Relaxed structures: Cmcm Y3Ge4(001) on C2/m NbTe2(20-1)

5 cells of Y3Ge4(001) on 3 of NbTe2(20-1), with [010] along [010]; the film is strained by +3.8% and −4.2% in the plane and +0.6% along its normal. The learned potential PET-MAD placed the film on the substrate, for up to three pairs of terminations. DFT then relaxed up to 6 Å on each side of the interface, with the rest of the substrate held and the rest of the film rigid, and the same atoms of each slab alone.

The interface (40 Ge, 18 Nb, 36 Te and 30 Y atoms), relaxed in r2SCAN+rVV10:
124
Lattice="-11.0349 0 0 -5.5174 -9.7356 0 0 0 40.32" pbc="T T F"
Te -11.04 -4.24 7.295
Te -7.362 -4.24 7.295
Te -3.683 -4.24 7.295
Te -9.196 -1.142 7.257
Te -5.518 -1.142 7.257
Te -1.839 -1.142 7.257
Te -12.878 -7.592 7.782
Te -9.199 -7.592 7.782
Te -5.521 -7.592 7.782
Nb -9.202 -3.236 9.221
Nb -5.524 -3.236 9.221
Nb -1.845 -3.236 9.221
Nb -11.033 -0.468 9.174
Nb -7.354 -0.468 9.174
Nb -3.676 -0.468 9.174
Nb -11.038 -6.013 9.293
Nb -7.36 -6.013 9.293
Nb -3.682 -6.013 9.293
Te -14.717 -8.621 10.648
Te -11.039 -8.621 10.648
Te -7.361 -8.621 10.648
Te -11.038 -2.27 11.14
Te -7.36 -2.27 11.14
Te -3.682 -2.27 11.14
Te -12.877 -5.327 11.197
Te -9.198 -5.327 11.197
Te -5.52 -5.327 11.197
Te -9.292 -7.834 14.035
Te -5.486 -7.846 14.016
Te -9.196 -1.203 13.967
Te -5.573 -1.177 14.015
Te -12.891 -7.838 14.052
Te -1.859 -1.063 14.171
Te -7.366 -4.546 14.45
Te -11.071 -4.59 14.509
Te -3.704 -4.569 14.509
Nb -7.391 -7.111 15.86
Nb -14.705 -7.142 15.98
Nb -11.081 -7.107 16.022
Nb -9.201 -3.021 15.961
Nb -5.55 -2.978 16.001
Nb -1.87 -2.996 15.952
Nb -10.763 -0.171 16.006
Nb -7.467 -0.229 15.959
Nb -3.956 -0.15 16.024
Te -5.576 -5.519 17.424
Te -9.16 -5.544 17.514
Te -12.933 -5.531 17.56
Te -7.367 -8.972 17.77
Te -11.026 -2.294 17.844
Te -7.419 -2.381 17.94
Te -3.691 -2.271 17.902
Te -11.184 -8.959 18.001
Te -14.653 -8.91 18.05
Y -6.973 -4.73 20.253
Y -12.442 -6.654 20.411
Y -12.576 -2.756 20.46
Y -7.02 -0.714 20.511
Y -7.115 -8.599 20.788
Ge -4.885 -6.703 20.814
Ge -10.348 -4.667 20.794
Ge -4.865 -2.731 20.821
Ge -10.419 -0.759 20.879
Ge -10.198 -8.526 20.969
Ge -12.016 -4.698 22.724
Ge -6.519 -2.771 22.739
Ge -11.968 -8.551 22.758
Ge -6.467 -6.549 22.786
Y -3.966 -4.681 22.805
Y -9.482 -2.736 22.828
Ge -0.971 -0.862 22.831
Y -14.978 -8.567 22.879
Y -9.452 -6.563 22.913
Y -3.968 -0.82 22.881
Ge -10.309 -8.58 24.898
Ge -4.795 -6.618 24.884
Ge -10.329 -4.652 24.89
Ge -4.811 -2.764 24.875
Ge -10.309 -0.8 24.9
Y -7.114 -8.577 25.045
Y -12.63 -6.617 25.048
Y -7.111 -0.8 25.04
Y -7.116 -4.671 25.071
Y -1.614 -2.755 25.064
Ge -14.548 -8.578 26.418
Ge -9.031 -6.631 26.418
Ge -3.514 -4.684 26.418
Ge -9.031 -2.736 26.418
Ge -3.514 -0.789 26.418
Y -10.876 -8.597 27.807
Y -5.359 -6.649 27.807
Y -10.876 -4.702 27.807
Y -5.359 -2.755 27.807
Y -10.876 -0.808 27.807
Ge -7.671 -8.583 27.97
Ge -13.188 -6.636 27.97
Ge -7.671 -4.688 27.97
Ge -2.153 -2.741 27.97
Ge -7.671 -0.794 27.97
Y -14.043 -8.587 29.945
Y -8.526 -6.64 29.945
Y -3.008 -4.693 29.945
Y -8.526 -2.745 29.945
Y -3.008 -0.798 29.945
Ge -5.953 -8.592 30.012
Ge -11.47 -6.645 30.012
Ge -5.953 -4.698 30.012
Ge -11.47 -2.751 30.012
Ge -5.953 -0.804 30.012
Ge -7.624 -8.589 32.016
Ge -13.142 -6.642 32.016
Ge -7.624 -4.695 32.016
Ge -2.107 -2.747 32.016
Ge -7.624 -0.8 32.016
Y -10.789 -8.587 32.185
Y -5.272 -6.639 32.185
Y -10.789 -4.692 32.185
Y -5.272 -2.745 32.185
Y -10.789 -0.798 32.185
Ge -14.052 -8.587 33.27
Ge -8.534 -6.64 33.27
Ge -3.017 -4.693 33.27
Ge -8.534 -2.746 33.27
Ge -3.017 -0.799 33.27

The strained slab of Cmcm Y3Ge4(001) alone (40 Ge and 30 Y atoms), relaxed in r2SCAN+rVV10:
70
Lattice="-11.0349 0 0 -5.5174 -9.7356 0 0 0 25.6" pbc="T T F"
Ge -10.516 -8.596 6.565
Y -7.242 -8.611 6.56
Y -12.76 -6.664 6.56
Ge -4.998 -6.651 6.565
Ge -10.517 -4.702 6.565
Y -7.241 -4.717 6.559
Ge -4.998 -2.756 6.565
Y -1.725 -2.769 6.56
Ge -10.516 -0.808 6.565
Y -7.241 -0.822 6.559
Y -15.132 -8.604 8.636
Ge -12.123 -8.62 8.587
Y -9.614 -6.656 8.636
Ge -6.605 -6.673 8.587
Ge -12.123 -4.725 8.587
Y -4.097 -4.709 8.636
Y -9.615 -2.762 8.635
Ge -6.606 -2.779 8.587
Y -4.097 -0.815 8.636
Ge -1.088 -0.831 8.587
Ge -10.384 -8.595 10.686
Ge -4.867 -6.648 10.685
Ge -10.385 -4.701 10.685
Ge -4.867 -2.754 10.685
Ge -10.385 -0.807 10.685
Y -7.19 -8.611 10.833
Y -12.708 -6.664 10.833
Y -7.19 -4.717 10.833
Y -1.673 -2.77 10.833
Y -7.19 -0.823 10.833
Ge -14.601 -8.604 12.2
Ge -9.083 -6.657 12.2
Ge -3.566 -4.71 12.2
Ge -9.083 -2.763 12.2
Ge -3.566 -0.816 12.2
Y -10.928 -8.623 13.588
Y -5.411 -6.676 13.588
Y -10.928 -4.728 13.588
Y -5.411 -2.781 13.588
Y -10.928 -0.834 13.588
Ge -7.723 -8.609 13.752
Ge -13.24 -6.662 13.752
Ge -7.723 -4.715 13.752
Ge -2.206 -2.767 13.752
Ge -7.723 -0.82 13.752
Y -14.095 -8.613 15.726
Y -8.578 -6.666 15.726
Y -3.06 -4.719 15.726
Y -8.578 -2.772 15.726
Y -3.06 -0.824 15.726
Ge -6.005 -8.618 15.794
Ge -11.523 -6.671 15.794
Ge -6.005 -4.724 15.794
Ge -11.523 -2.777 15.794
Ge -6.005 -0.83 15.794
Ge -7.677 -8.615 17.798
Ge -13.194 -6.668 17.798
Ge -7.677 -4.721 17.798
Ge -2.159 -2.773 17.798
Ge -7.677 -0.826 17.798
Y -10.841 -8.613 17.966
Y -5.324 -6.666 17.966
Y -10.841 -4.718 17.966
Y -5.324 -2.771 17.966
Y -10.841 -0.824 17.966
Ge -14.104 -8.613 19.051
Ge -8.586 -6.666 19.051
Ge -3.069 -4.719 19.051
Ge -8.586 -2.772 19.051
Ge -3.069 -0.825 19.051

The interface (40 Ge, 18 Nb, 36 Te and 30 Y atoms), relaxed in r2SCAN+rVV10:
124
Lattice="-11.0349 0 0 -5.5174 -9.7356 0 0 0 40.32" pbc="T T F"
Te -9.196 -1.142 7.444
Te -5.518 -1.142 7.444
Te -1.839 -1.142 7.444
Te -11.04 -4.24 7.481
Te -7.362 -4.24 7.481
Te -3.683 -4.24 7.481
Te -12.878 -7.592 7.969
Te -9.199 -7.592 7.969
Te -5.521 -7.592 7.969
Nb -9.202 -3.236 9.407
Nb -5.524 -3.236 9.407
Nb -1.845 -3.236 9.407
Nb -11.033 -0.468 9.36
Nb -7.354 -0.468 9.36
Nb -3.676 -0.468 9.36
Nb -11.038 -6.013 9.48
Nb -7.36 -6.013 9.48
Nb -3.682 -6.013 9.48
Te -14.717 -8.621 10.835
Te -11.039 -8.621 10.835
Te -7.361 -8.621 10.835
Te -11.038 -2.27 11.326
Te -7.36 -2.27 11.326
Te -3.682 -2.27 11.326
Te -12.877 -5.327 11.383
Te -9.198 -5.327 11.383
Te -5.52 -5.327 11.383
Te -5.558 -7.77 14.137
Te -12.913 -7.799 14.161
Te -9.195 -7.792 14.153
Te -9.257 -1.137 14.173
Te -1.837 -1.121 14.177
Te -5.532 -1.04 14.303
Te -7.397 -4.489 14.641
Te -11.069 -4.492 14.713
Te -3.692 -4.474 14.684
Nb -14.764 -7.054 16.042
Nb -11.03 -7.083 16.056
Nb -7.382 -7.041 16.076
Nb -5.593 -2.945 16.123
Nb -11.067 -0.125 16.109
Nb -7.583 -0.124 16.146
Nb -9.193 -2.924 16.18
Nb -1.837 -2.866 16.212
Nb -3.482 -0.088 16.176
Te -12.9 -5.476 17.536
Te -9.254 -5.502 17.641
Te -5.549 -5.49 17.644
Te -11.05 -8.944 17.995
Te -14.795 -8.787 18.089
Te -7.325 -8.777 18.133
Te -11.016 -2.182 18.115
Te -7.364 -2.207 18.093
Te -3.72 -2.208 18.069
Ge -13.311 -5.511 20.464
Y -5.418 -9.412 20.716
Y -10.892 -7.405 20.748
Ge -7.941 -7.271 20.703
Ge -7.912 -3.739 20.699
Y -5.421 -1.551 20.748
Ge -13.235 -9.348 20.764
Y -5.332 -5.475 20.782
Ge -2.225 -1.55 20.774
Y -10.905 -3.522 20.877
Ge -14.429 -7.426 21.927
Ge -3.341 -3.539 21.856
Ge -8.834 -1.582 21.882
Ge -8.897 -9.368 21.954
Ge -9.229 -5.483 22.368
Y -12.728 -5.463 23.536
Y -12.756 -9.341 23.648
Y -7.24 -7.405 23.602
Y -7.247 -3.501 23.614
Y -1.725 -1.556 23.663
Ge -15.983 -9.345 23.772
Ge -10.464 -7.468 23.787
Ge -4.965 -5.441 23.792
Ge -10.458 -3.439 23.807
Ge -4.946 -1.565 23.775
Y -9.553 -9.352 25.777
Ge -6.574 -9.329 25.774
Y -15.071 -7.405 25.777
Ge -12.091 -7.382 25.774
Y -9.553 -5.458 25.777
Ge -6.574 -5.435 25.774
Ge -12.091 -3.488 25.774
Y -4.036 -3.51 25.777
Y -9.553 -1.563 25.777
Ge -6.574 -1.541 25.774
Ge -15.918 -9.358 27.803
Ge -10.401 -7.411 27.803
Ge -4.883 -5.464 27.803
Ge -10.401 -3.517 27.803
Ge -4.883 -1.57 27.803
Y -12.714 -9.351 27.967
Y -7.197 -7.403 27.967
Y -12.714 -5.456 27.967
Y -7.197 -3.509 27.967
Y -1.679 -1.562 27.967
Ge -9.055 -9.355 29.34
Ge -14.572 -7.408 29.34
Ge -9.055 -5.461 29.34
Ge -3.537 -3.514 29.34
Ge -9.055 -1.567 29.34
Y -5.334 -9.352 30.74
Y -10.852 -7.405 30.74
Y -5.334 -5.458 30.74
Y -10.852 -3.51 30.74
Y -5.334 -1.563 30.74
Ge -13.172 -9.353 30.894
Ge -7.655 -7.406 30.894
Ge -13.172 -5.459 30.894
Ge -7.655 -3.512 30.894
Ge -2.138 -1.565 30.894
Y -8.456 -9.354 32.892
Y -13.973 -7.406 32.892
Y -8.456 -5.459 32.892
Y -2.938 -3.512 32.892
Y -8.456 -1.565 32.892
Ge -11.657 -9.346 32.979
Ge -6.139 -7.399 32.979
Ge -11.657 -5.452 32.979
Ge -6.139 -3.505 32.979
Ge -11.657 -1.558 32.979

The strained slab of Cmcm Y3Ge4(001) alone (40 Ge and 30 Y atoms), relaxed in r2SCAN+rVV10:
70
Lattice="-11.0349 0 0 -5.5174 -9.7356 0 0 0 25.6" pbc="T T F"
Ge -12.841 -9.249 6.527
Ge -7.323 -7.302 6.528
Ge -12.842 -5.354 6.528
Ge -7.323 -3.407 6.527
Ge -1.808 -1.461 6.528
Y -16.208 -9.248 7.07
Y -10.691 -7.3 7.07
Y -5.173 -5.353 7.07
Y -10.691 -3.406 7.07
Y -5.173 -1.459 7.07
Ge -8.458 -9.244 7.626
Ge -13.975 -7.298 7.625
Ge -8.457 -5.35 7.624
Ge -2.941 -3.403 7.628
Ge -8.457 -1.456 7.625
Y -12.785 -9.255 9.664
Y -7.267 -7.307 9.664
Y -12.785 -5.36 9.664
Y -7.268 -3.413 9.663
Y -1.75 -1.466 9.664
Ge -16.028 -9.266 9.953
Ge -10.511 -7.319 9.953
Ge -4.993 -5.372 9.952
Ge -10.511 -3.425 9.953
Ge -4.993 -1.478 9.952
Y -9.603 -9.266 11.883
Ge -6.623 -9.243 11.881
Y -15.12 -7.319 11.883
Ge -12.14 -7.296 11.881
Y -9.603 -5.372 11.883
Ge -6.623 -5.349 11.881
Ge -12.14 -3.402 11.881
Y -4.085 -3.425 11.883
Y -9.603 -1.478 11.883
Ge -6.623 -1.455 11.881
Ge -15.968 -9.273 13.91
Ge -10.45 -7.326 13.91
Ge -4.933 -5.379 13.91
Ge -10.45 -3.432 13.91
Ge -4.933 -1.485 13.91
Y -12.764 -9.265 14.073
Y -7.246 -7.318 14.073
Y -12.763 -5.371 14.073
Y -7.246 -3.424 14.073
Y -1.729 -1.476 14.073
Ge -9.104 -9.27 15.446
Ge -14.622 -7.323 15.446
Ge -9.104 -5.375 15.446
Ge -3.587 -3.428 15.446
Ge -9.104 -1.481 15.446
Y -5.384 -9.266 16.846
Y -10.901 -7.319 16.846
Y -5.384 -5.372 16.846
Y -10.901 -3.425 16.846
Y -5.384 -1.478 16.846
Ge -13.222 -9.268 17
Ge -7.704 -7.321 17
Ge -13.222 -5.374 17
Ge -7.704 -3.427 17
Ge -2.187 -1.48 17
Y -8.505 -9.268 18.998
Y -14.023 -7.321 18.998
Y -8.505 -5.374 18.998
Y -2.988 -3.427 18.998
Y -8.505 -1.48 18.998
Ge -11.706 -9.261 19.085
Ge -6.189 -7.314 19.085
Ge -11.706 -5.367 19.085
Ge -6.189 -3.42 19.085
Ge -11.706 -1.472 19.085

The interface (40 Ge, 18 Nb, 36 Te and 30 Y atoms), relaxed in r2SCAN+rVV10:
124
Lattice="-11.0349 0 0 -5.5174 -9.7356 0 0 0 38.4" pbc="T T F"
Te -11.04 -4.24 6.546
Te -7.362 -4.24 6.546
Te -3.683 -4.24 6.546
Te -9.196 -1.142 6.509
Te -5.518 -1.142 6.509
Te -1.839 -1.142 6.509
Te -12.878 -7.592 7.034
Te -9.199 -7.592 7.034
Te -5.521 -7.592 7.034
Nb -11.033 -0.468 8.425
Nb -7.354 -0.468 8.425
Nb -3.676 -0.468 8.425
Nb -11.038 -6.013 8.544
Nb -7.36 -6.013 8.544
Nb -3.682 -6.013 8.544
Nb -9.202 -3.236 8.472
Nb -5.524 -3.236 8.472
Nb -1.845 -3.236 8.472
Te -14.717 -8.621 9.9
Te -11.039 -8.621 9.9
Te -7.361 -8.621 9.9
Te -12.877 -5.327 10.448
Te -9.198 -5.327 10.448
Te -5.52 -5.327 10.448
Te -11.038 -2.27 10.391
Te -7.36 -2.27 10.391
Te -3.682 -2.27 10.391
Te -9.191 -7.751 13.199
Te -12.806 -7.744 13.196
Te -5.548 -7.72 13.239
Te -5.474 -1.059 13.213
Te -1.857 -1.1 13.21
Te -9.163 -1.011 13.377
Te -11.025 -4.432 13.727
Te -7.34 -4.407 13.745
Te -3.636 -4.438 13.722
Nb -14.638 -7.018 15.075
Nb -10.974 -7 15.141
Nb -7.441 -6.958 15.133
Nb -9.244 -2.9 15.229
Nb -5.4 -2.827 15.216
Nb -3.649 -0.121 15.194
Nb -0.204 -0.078 15.151
Nb -7.096 -0.008 15.226
Nb -1.835 -2.852 15.255
Te -12.86 -5.457 16.634
Te -5.539 -5.405 16.555
Te -9.241 -5.444 16.822
Te -14.703 -8.78 17.047
Te -7.303 -2.112 17.038
Te -7.365 -8.786 17.089
Te -10.918 -8.765 17.191
Te -3.645 -2.24 17.233
Te -10.985 -2.064 17.153
Ge -6.16 -5.337 19.364
Ge -12.274 -7.196 19.48
Ge -6.478 -1.447 19.638
Ge -6.415 -9.249 19.662
Ge -12.132 -3.475 19.661
Y -9.939 -9.163 20.43
Y -9.893 -5.368 20.39
Y -4.325 -7.334 20.467
Ge -7.547 -7.184 20.524
Ge -7.554 -3.515 20.53
Y -4.315 -3.32 20.454
Y -9.893 -1.528 20.471
Ge -13.144 -9.262 20.681
Ge -2.103 -1.412 20.68
Ge -13.195 -5.338 20.836
Ge -14.844 -9.231 22.737
Ge -9.325 -7.277 22.719
Ge -9.297 -3.381 22.729
Ge -3.806 -1.403 22.732
Y -6.771 -9.187 22.802
Y -12.249 -7.31 22.812
Y -6.777 -5.34 22.782
Ge -3.806 -5.319 22.75
Y -12.242 -3.362 22.838
Y -6.765 -1.481 22.804
Ge -13.165 -9.233 24.777
Ge -7.648 -7.286 24.777
Ge -13.165 -5.339 24.777
Ge -7.648 -3.392 24.777
Ge -2.13 -1.444 24.777
Y -9.961 -9.225 24.94
Y -4.444 -7.278 24.94
Y -9.961 -5.331 24.94
Y -4.444 -3.384 24.94
Y -9.961 -1.436 24.94
Ge -6.304 -9.238 26.315
Ge -11.822 -7.291 26.315
Ge -6.305 -5.344 26.315
Ge -11.822 -3.397 26.315
Ge -6.305 -1.449 26.315
Y -13.657 -9.234 27.712
Y -8.14 -7.287 27.712
Y -13.657 -5.34 27.712
Y -8.14 -3.393 27.712
Y -2.622 -1.446 27.712
Ge -10.465 -9.233 27.835
Ge -4.947 -7.286 27.835
Ge -10.465 -5.339 27.835
Ge -4.947 -3.392 27.835
Ge -10.465 -1.444 27.835
Ge -8.74 -9.235 29.916
Y -5.726 -9.233 29.892
Ge -14.257 -7.288 29.916
Y -11.243 -7.286 29.892
Ge -8.74 -5.34 29.916
Y -5.726 -5.339 29.892
Y -11.243 -3.392 29.892
Ge -3.223 -3.393 29.916
Ge -8.74 -1.446 29.916
Y -5.726 -1.445 29.892
Y -13.66 -9.231 31.972
Ge -10.351 -9.231 31.958
Y -8.142 -7.284 31.972
Ge -4.833 -7.284 31.958
Y -13.66 -5.336 31.972
Ge -10.351 -5.337 31.958
Y -8.142 -3.389 31.972
Ge -4.833 -3.389 31.958
Ge -10.351 -1.442 31.958
Y -2.625 -1.442 31.972

The strained slab of Cmcm Y3Ge4(001) alone (40 Ge and 30 Y atoms), relaxed in r2SCAN+rVV10:
70
Lattice="-11.0349 0 0 -5.5174 -9.7356 0 0 0 25.6" pbc="T T F"
Ge -6.377 -9.17 6.71
Ge -11.927 -7.221 6.69
Ge -6.382 -5.275 6.704
Ge -11.904 -3.33 6.7
Ge -6.374 -1.377 6.718
Ge -13.14 -9.175 7.607
Ge -7.613 -7.226 7.591
Ge -13.129 -5.275 7.617
Ge -7.619 -3.331 7.585
Ge -2.104 -1.383 7.593
Y -9.877 -9.177 7.723
Y -4.353 -7.231 7.714
Y -9.875 -5.286 7.712
Y -4.357 -3.335 7.724
Y -9.877 -1.393 7.719
Ge -9.17 -3.345 9.85
Ge -14.685 -9.186 9.853
Y -6.65 -9.174 9.884
Y -12.161 -7.233 9.879
Ge -9.174 -7.237 9.85
Y -6.654 -5.284 9.883
Ge -3.653 -5.294 9.853
Y -12.161 -3.335 9.881
Y -6.648 -1.392 9.886
Ge -3.65 -1.397 9.854
Ge -13.053 -9.193 11.87
Ge -7.535 -7.246 11.87
Ge -13.053 -5.299 11.87
Ge -7.535 -3.352 11.87
Ge -2.018 -1.404 11.87
Y -9.849 -9.185 12.033
Y -4.331 -7.238 12.033
Y -9.849 -5.29 12.033
Y -4.331 -3.343 12.033
Y -9.849 -1.396 12.033
Ge -6.192 -9.198 13.408
Ge -11.71 -7.251 13.408
Ge -6.192 -5.303 13.408
Ge -11.71 -3.356 13.408
Ge -6.192 -1.409 13.408
Y -13.545 -9.194 14.805
Y -8.027 -7.247 14.805
Y -13.545 -5.3 14.805
Y -8.027 -3.353 14.805
Y -2.51 -1.406 14.805
Ge -10.352 -9.193 14.928
Ge -4.835 -7.246 14.928
Ge -10.352 -5.299 14.928
Ge -4.835 -3.352 14.928
Ge -10.352 -1.404 14.928
Ge -8.628 -9.195 17.009
Y -5.613 -9.193 16.985
Ge -14.145 -7.247 17.009
Y -11.131 -7.246 16.985
Ge -8.628 -5.3 17.009
Y -5.613 -5.299 16.985
Y -11.131 -3.352 16.985
Ge -3.11 -3.353 17.009
Ge -8.628 -1.406 17.009
Y -5.613 -1.405 16.985
Y -13.547 -9.191 19.066
Ge -10.238 -9.191 19.051
Y -8.03 -7.243 19.066
Ge -4.721 -7.244 19.051
Y -13.547 -5.296 19.066
Ge -10.238 -5.296 19.051
Y -8.03 -3.349 19.066
Ge -4.721 -3.349 19.051
Ge -10.238 -1.402 19.051
Y -2.512 -1.402 19.066
